Relaxed structures from a DFT study of CH2NH2 adsorbed on Si-terminated tetragonal MoSi2(112)

They can include metastable forms and reference structures, such as a clean host or a free molecule. Learned potentials proposed many of the starting structures, and made any amorphous part.

A slab (CH4Mo24NSi60), relaxed in rev-vdW-DF2 with the first 48 atoms held:
90
Lattice="12.8556 0 0 -3.222 9.6417 0 0 0 25" pbc="T T F"
Si 3.178 3.18 6
Si 9.606 3.18 6
Si -0.039 6.394 6
Si 6.389 6.394 6
Si 3.172 9.608 6
Si 9.6 9.608 6
Si 5.609 2.397 6.673
Si 12.036 2.397 6.673
Si 2.392 5.611 6.673
Si 8.82 5.611 6.673
Si -0.825 8.825 6.673
Si 5.603 8.825 6.673
Mo 1.581 1.583 7.321
Mo 8.009 1.583 7.321
Mo 4.793 4.797 7.321
Mo 11.22 4.797 7.321
Mo 1.576 8.011 7.321
Mo 8.004 8.011 7.321
Si 3.982 0.769 7.968
Si 10.41 0.769 7.968
Si 0.765 3.983 7.968
Si 7.193 3.983 7.968
Si 3.977 7.197 7.968
Si 10.404 7.197 7.968
Si 3.196 3.199 8.641
Si 9.624 3.199 8.641
Si -0.02 6.413 8.641
Si 6.407 6.413 8.641
Si 3.191 9.627 8.641
Si 9.619 9.627 8.641
Mo 5.597 2.385 9.289
Mo 12.024 2.385 9.289
Mo 2.38 5.599 9.289
Mo 8.808 5.599 9.289
Mo -0.836 8.813 9.289
Mo 5.591 8.813 9.289
Si 1.57 1.571 9.937
Si 7.997 1.571 9.937
Si 4.781 4.785 9.937
Si 11.209 4.785 9.937
Si 1.564 7.999 9.937
Si 7.992 7.999 9.937
Si 4 0.787 10.609
Si 10.428 0.787 10.609
Si 0.784 4.001 10.609
Si 7.212 4.001 10.609
Si 3.995 7.215 10.609
Si 10.423 7.215 10.609
Mo 3.177 9.606 11.226
Mo 3.193 3.192 11.271
Mo 9.628 3.194 11.253
Mo -0.026 6.404 11.258
Mo 6.396 6.41 11.257
Mo 9.612 9.619 11.261
Si 5.632 2.378 11.842
Si 12.033 2.402 11.848
Si 2.392 5.62 11.849
Si 8.825 5.62 11.84
Si -0.826 8.833 11.847
Si 5.585 8.846 11.845
Si 1.597 1.572 12.735
Si 4.813 4.791 12.708
Si 11.232 4.788 12.733
Si 1.6 8.009 12.706
Si 8.005 8 12.732
Si 7.947 1.53 12.861
Mo 4.038 0.804 13.161
Mo 10.443 0.806 13.168
Mo 0.815 4.023 13.175
Mo 7.228 4.019 13.155
Mo -2.408 7.24 13.177
Mo 4.021 7.238 13.179
Si 9.629 3.147 13.842
Si 3.251 3.145 13.862
Si 0.012 6.365 13.851
Si 6.431 6.363 13.852
Si 9.639 9.583 13.854
Si 3.151 9.545 13.985
Si -0.626 2.312 14.318
Si 2.612 5.509 14.324
Si 8.979 5.531 14.301
Si -0.585 8.722 14.315
Si 5.78 8.746 14.313
Si 5.793 2.343 14.414
N 6.027 0.142 16.051
C 6.052 1.627 16.223
H 1.86 9.408 16.203
H 7.053 1.918 16.57
H 3.462 9.292 16.67
H 5.302 1.966 16.951

A slab (CH4Mo24NSi60), relaxed in rev-vdW-DF2 with the first 48 atoms held:
90
Lattice="12.8556 0 0 -3.222 9.6417 0 0 0 25" pbc="T T F"
Si 3.178 3.18 6
Si 9.606 3.18 6
Si -0.039 6.394 6
Si 6.389 6.394 6
Si 3.172 9.608 6
Si 9.6 9.608 6
Si 5.609 2.397 6.673
Si 12.036 2.397 6.673
Si 2.392 5.611 6.673
Si 8.82 5.611 6.673
Si -0.825 8.825 6.673
Si 5.603 8.825 6.673
Mo 1.581 1.583 7.321
Mo 8.009 1.583 7.321
Mo 4.793 4.797 7.321
Mo 11.22 4.797 7.321
Mo 1.576 8.011 7.321
Mo 8.004 8.011 7.321
Si 3.982 0.769 7.968
Si 10.41 0.769 7.968
Si 0.765 3.983 7.968
Si 7.193 3.983 7.968
Si 3.977 7.197 7.968
Si 10.404 7.197 7.968
Si 3.196 3.199 8.641
Si 9.624 3.199 8.641
Si -0.02 6.413 8.641
Si 6.407 6.413 8.641
Si 3.191 9.627 8.641
Si 9.619 9.627 8.641
Mo 5.597 2.385 9.289
Mo 12.024 2.385 9.289
Mo 2.38 5.599 9.289
Mo 8.808 5.599 9.289
Mo -0.836 8.813 9.289
Mo 5.591 8.813 9.289
Si 1.57 1.571 9.937
Si 7.997 1.571 9.937
Si 4.781 4.785 9.937
Si 11.209 4.785 9.937
Si 1.564 7.999 9.937
Si 7.992 7.999 9.937
Si 4 0.787 10.609
Si 10.428 0.787 10.609
Si 0.784 4.001 10.609
Si 7.212 4.001 10.609
Si 3.995 7.215 10.609
Si 10.423 7.215 10.609
Mo -0.035 6.392 11.226
Mo 3.185 3.196 11.257
Mo 9.618 3.19 11.258
Mo 6.401 6.405 11.261
Mo 3.194 9.622 11.252
Mo 9.615 9.62 11.271
Si 5.613 2.406 11.84
Si 12.036 2.407 11.849
Si 2.374 5.632 11.845
Si 8.818 5.619 11.847
Si -0.802 8.806 11.843
Si 5.6 8.831 11.847
Si 1.601 1.577 12.709
Si 8.021 1.574 12.734
Si 4.793 4.786 12.732
Si 11.245 4.796 12.708
Si 8.018 8 12.735
Si 1.513 7.958 12.863
Mo 4.017 0.805 13.155
Mo 10.46 0.81 13.175
Mo 0.81 4.025 13.179
Mo 7.235 4.026 13.177
Mo -2.397 7.232 13.161
Mo 4.01 7.235 13.168
Si 3.195 9.575 13.842
Si 3.219 3.149 13.853
Si 9.656 3.152 13.85
Si 6.427 6.368 13.854
Si -3.182 9.574 13.862
Si -0.06 6.333 13.986
Si -0.597 2.294 14.324
Si 5.769 2.316 14.301
Si 2.567 5.535 14.313
Si 9.059 5.508 14.315
Si 5.8 8.739 14.318
Si -0.643 8.774 14.415
N -0.413 6.57 16.049
H -1.36 6.198 16.192
C -0.384 8.055 16.222
H 0.619 8.344 16.567
H 0.238 6.074 16.67
H -1.133 8.395 16.952

A slab (CH4Mo24NSi60), relaxed in rev-vdW-DF2 with the first 48 atoms held:
90
Lattice="12.8556 0 0 -3.222 9.6417 0 0 0 25" pbc="T T F"
Si 3.178 3.18 6
Si 9.606 3.18 6
Si -0.039 6.394 6
Si 6.389 6.394 6
Si 3.172 9.608 6
Si 9.6 9.608 6
Si 5.609 2.397 6.673
Si 12.036 2.397 6.673
Si 2.392 5.611 6.673
Si 8.82 5.611 6.673
Si -0.825 8.825 6.673
Si 5.603 8.825 6.673
Mo 1.581 1.583 7.321
Mo 8.009 1.583 7.321
Mo 4.793 4.797 7.321
Mo 11.22 4.797 7.321
Mo 1.576 8.011 7.321
Mo 8.004 8.011 7.321
Si 3.982 0.769 7.968
Si 10.41 0.769 7.968
Si 0.765 3.983 7.968
Si 7.193 3.983 7.968
Si 3.977 7.197 7.968
Si 10.404 7.197 7.968
Si 3.196 3.199 8.641
Si 9.624 3.199 8.641
Si -0.02 6.413 8.641
Si 6.407 6.413 8.641
Si 3.191 9.627 8.641
Si 9.619 9.627 8.641
Mo 5.597 2.385 9.289
Mo 12.024 2.385 9.289
Mo 2.38 5.599 9.289
Mo 8.808 5.599 9.289
Mo -0.836 8.813 9.289
Mo 5.591 8.813 9.289
Si 1.57 1.571 9.937
Si 7.997 1.571 9.937
Si 4.781 4.785 9.937
Si 11.209 4.785 9.937
Si 1.564 7.999 9.937
Si 7.992 7.999 9.937
Si 4 0.787 10.609
Si 10.428 0.787 10.609
Si 0.784 4.001 10.609
Si 7.212 4.001 10.609
Si 3.995 7.215 10.609
Si 10.423 7.215 10.609
Mo 3.197 3.187 11.254
Mo 9.617 3.19 11.264
Mo -0.031 6.41 11.258
Mo 6.402 6.404 11.261
Mo 3.182 9.617 11.262
Mo 9.613 9.618 11.263
Si 5.605 2.405 11.847
Si 2.398 5.615 11.844
Si 8.821 5.618 11.847
Si -0.829 8.835 11.846
Si 5.601 8.832 11.847
Si 12.041 2.399 11.87
Si 8.018 1.569 12.727
Si 4.801 4.785 12.735
Si 11.24 4.774 12.739
Si 1.583 7.996 12.723
Si 8.016 7.996 12.726
Si 1.579 1.583 12.757
Mo 0.809 4.017 13.142
Mo 4.02 0.805 13.168
Mo 10.444 0.802 13.163
Mo 7.238 4.02 13.166
Mo -2.409 7.237 13.174
Mo 4.017 7.235 13.173
Si 9.618 9.594 13.849
Si 9.662 3.131 13.859
Si 3.214 3.153 13.856
Si 0 6.346 13.861
Si 6.431 6.358 13.858
Si 3.21 9.572 13.861
Si 5.826 2.297 14.316
Si 2.546 5.53 14.308
Si 9.05 5.497 14.314
Si -0.61 8.72 14.313
Si 5.832 8.725 14.314
Si -0.589 2.3 14.472
C -0.657 2.284 16.419
H 10.598 1.016 16.683
H 11.694 3.219 16.717
H 0.386 2.357 16.771
H 12.056 0.278 16.86
N 11.548 1.148 17.043

A slab (CH4Mo24NSi60), relaxed in rev-vdW-DF2 with the first 48 atoms held:
90
Lattice="12.8556 0 0 -3.222 9.6417 0 0 0 25" pbc="T T F"
Si 3.178 3.18 6
Si 9.606 3.18 6
Si -0.039 6.394 6
Si 6.389 6.394 6
Si 3.172 9.608 6
Si 9.6 9.608 6
Si 5.609 2.397 6.673
Si 12.036 2.397 6.673
Si 2.392 5.611 6.673
Si 8.82 5.611 6.673
Si -0.825 8.825 6.673
Si 5.603 8.825 6.673
Mo 1.581 1.583 7.321
Mo 8.009 1.583 7.321
Mo 4.793 4.797 7.321
Mo 11.22 4.797 7.321
Mo 1.576 8.011 7.321
Mo 8.004 8.011 7.321
Si 3.982 0.769 7.968
Si 10.41 0.769 7.968
Si 0.765 3.983 7.968
Si 7.193 3.983 7.968
Si 3.977 7.197 7.968
Si 10.404 7.197 7.968
Si 3.196 3.199 8.641
Si 9.624 3.199 8.641
Si -0.02 6.413 8.641
Si 6.407 6.413 8.641
Si 3.191 9.627 8.641
Si 9.619 9.627 8.641
Mo 5.597 2.385 9.289
Mo 12.024 2.385 9.289
Mo 2.38 5.599 9.289
Mo 8.808 5.599 9.289
Mo -0.836 8.813 9.289
Mo 5.591 8.813 9.289
Si 1.57 1.571 9.937
Si 7.997 1.571 9.937
Si 4.781 4.785 9.937
Si 11.209 4.785 9.937
Si 1.564 7.999 9.937
Si 7.992 7.999 9.937
Si 4 0.787 10.609
Si 10.428 0.787 10.609
Si 0.784 4.001 10.609
Si 7.212 4.001 10.609
Si 3.995 7.215 10.609
Si 10.423 7.215 10.609
Mo 3.173 9.615 11.236
Mo 3.192 3.187 11.259
Mo 9.617 3.196 11.257
Mo -0.029 6.403 11.258
Mo 6.407 6.409 11.273
Mo 9.618 9.615 11.256
Si 5.617 2.39 11.844
Si 12.041 2.403 11.843
Si 2.388 5.616 11.845
Si 8.822 5.613 11.844
Si 5.591 8.84 11.849
Si -0.824 8.834 11.851
Si 1.588 1.572 12.744
Si 4.806 4.788 12.729
Si 11.225 4.788 12.736
Si 1.595 8.008 12.714
Si 8.016 8.019 12.726
Si 7.99 1.524 12.811
Mo 4.013 7.239 13.146
Mo 4.035 0.804 13.18
Mo 10.448 0.799 13.156
Mo 0.812 4.024 13.179
Mo 7.233 4.024 13.174
Mo -2.412 7.236 13.168
Si 3.225 3.165 13.845
Si 9.63 3.156 13.85
Si 0.004 6.372 13.851
Si 6.406 6.424 13.865
Si 9.633 9.592 13.855
Si 3.167 9.539 13.993
Si -0.699 2.346 14.309
Si 5.79 2.333 14.306
Si 2.601 5.543 14.319
Si 8.954 5.576 14.315
Si -0.629 8.734 14.331
Si 5.695 8.822 14.422
N 3.441 9.111 16.037
H 3.07 8.156 16.136
C 4.929 9.119 16.208
H 8.449 0.479 16.547
H 6.179 0.084 16.704
H 5.253 8.374 16.95

A slab (CH4Mo24NSi60), relaxed in rev-vdW-DF2 with the first 48 atoms held:
90
Lattice="12.8556 0 0 -3.222 9.6417 0 0 0 25" pbc="T T F"
Si 3.178 3.18 6
Si 9.606 3.18 6
Si -0.039 6.394 6
Si 6.389 6.394 6
Si 3.172 9.608 6
Si 9.6 9.608 6
Si 5.609 2.397 6.673
Si 12.036 2.397 6.673
Si 2.392 5.611 6.673
Si 8.82 5.611 6.673
Si -0.825 8.825 6.673
Si 5.603 8.825 6.673
Mo 1.581 1.583 7.321
Mo 8.009 1.583 7.321
Mo 4.793 4.797 7.321
Mo 11.22 4.797 7.321
Mo 1.576 8.011 7.321
Mo 8.004 8.011 7.321
Si 3.982 0.769 7.968
Si 10.41 0.769 7.968
Si 0.765 3.983 7.968
Si 7.193 3.983 7.968
Si 3.977 7.197 7.968
Si 10.404 7.197 7.968
Si 3.196 3.199 8.641
Si 9.624 3.199 8.641
Si -0.02 6.413 8.641
Si 6.407 6.413 8.641
Si 3.191 9.627 8.641
Si 9.619 9.627 8.641
Mo 5.597 2.385 9.289
Mo 12.024 2.385 9.289
Mo 2.38 5.599 9.289
Mo 8.808 5.599 9.289
Mo -0.836 8.813 9.289
Mo 5.591 8.813 9.289
Si 1.57 1.571 9.937
Si 7.997 1.571 9.937
Si 4.781 4.785 9.937
Si 11.209 4.785 9.937
Si 1.564 7.999 9.937
Si 7.992 7.999 9.937
Si 4 0.787 10.609
Si 10.428 0.787 10.609
Si 0.784 4.001 10.609
Si 7.212 4.001 10.609
Si 3.995 7.215 10.609
Si 10.423 7.215 10.609
Mo 3.176 3.195 11.277
Mo 9.623 3.188 11.268
Mo -0.022 6.395 11.258
Mo 6.4 6.399 11.257
Mo 3.181 9.619 11.259
Mo 9.611 9.627 11.258
Si 12.036 2.42 11.85
Si 5.604 8.832 11.841
Si 5.607 2.402 11.858
Si 2.382 5.611 11.871
Si 8.833 5.607 11.856
Si -0.82 8.83 11.859
Si 8.014 1.571 12.73
Si 4.812 4.795 12.715
Si 1.607 8.023 12.718
Si 8.001 7.979 12.71
Si 1.571 1.582 12.769
Si 11.236 4.771 12.791
Mo 10.436 0.788 13.15
Mo 4.018 0.812 13.173
Mo 7.237 4.022 13.17
Mo -2.406 7.229 13.165
Mo 4.043 7.255 13.151
Mo 0.8 4.037 13.269
Si 0.037 6.451 13.799
Si 9.622 9.519 13.825
Si 9.658 3.142 13.869
Si 3.23 3.163 13.867
Si 6.439 6.377 13.856
Si 3.221 9.588 13.861
Si 5.823 2.309 14.343
Si 8.992 5.543 14.348
Si 5.796 8.75 14.319
Si -0.627 2.106 14.361
Si 2.698 5.562 14.353
Si -0.679 8.793 14.364
N 0.391 4.014 15.696
H -0.361 4.699 15.82
C -0.091 2.661 16.099
H 1.192 4.347 16.251
H 0.774 2.05 16.398
H -0.823 2.681 16.92
